Relaxed structures: I41/amd Sn(100) on Cmc21 Si2N2O(100)

6 cells of Sn(100) on 4 of Si2N2O(100), with [013] along [010]; the film is strained by +0.1% and −4.7% in the plane and +2.2% along its normal. The learned potential PET-MAD placed the film on the substrate, for up to three pairs of terminations. DFT then relaxed up to 6 Å on each side of the interface, with the rest of the substrate held and the rest of the film rigid, and the same atoms of each slab alone.

The strained slab of I41/amd Sn(100) alone (Sn48), relaxed in r2SCAN+rVV10:
48
Lattice="0 10.9786 0 -9.6977 -5.4893 0 0 0 22.4" pbc="T T F"
Sn -8.64 -1.433 6.795
Sn -5.331 -1.354 6.795
Sn -7.021 1.31 6.798
Sn -0.556 1.309 6.795
Sn -3.717 1.393 6.795
Sn -8.564 4.135 6.795
Sn -5.408 4.056 6.797
Sn -2.099 4.136 6.795
Sn -3.789 6.799 6.797
Sn -6.949 6.882 6.797
Sn -0.484 6.882 6.795
Sn -2.175 9.546 6.796
Sn -8.592 -1.39 9.721
Sn -5.378 -1.4 9.721
Sn -3.761 1.343 9.721
Sn -6.976 1.356 9.723
Sn -0.511 1.356 9.721
Sn -8.611 4.089 9.72
Sn -5.359 4.099 9.723
Sn -2.146 4.089 9.721
Sn -6.993 6.833 9.721
Sn -3.744 6.845 9.722
Sn -0.528 6.833 9.721
Sn -2.127 9.588 9.722
Sn -8.674 -1.505 12.692
Sn -5.294 -1.289 12.69
Sn -7.058 1.24 12.692
Sn -0.593 1.24 12.692
Sn -3.678 1.456 12.69
Sn -5.441 3.985 12.692
Sn -8.527 4.201 12.69
Sn -2.062 4.201 12.69
Sn -3.825 6.729 12.692
Sn -6.911 6.945 12.69
Sn -0.445 6.945 12.69
Sn -2.209 9.474 12.692
Sn -5.43 -1.487 15.669
Sn -8.537 -1.295 15.672
Sn -3.814 1.257 15.669
Sn -6.92 1.45 15.672
Sn -0.455 1.45 15.672
Sn -8.662 4.002 15.669
Sn -2.197 4.002 15.669
Sn -5.304 4.194 15.672
Sn -7.046 6.747 15.669
Sn -0.581 6.747 15.669
Sn -3.688 6.939 15.672
Sn -2.072 9.684 15.672
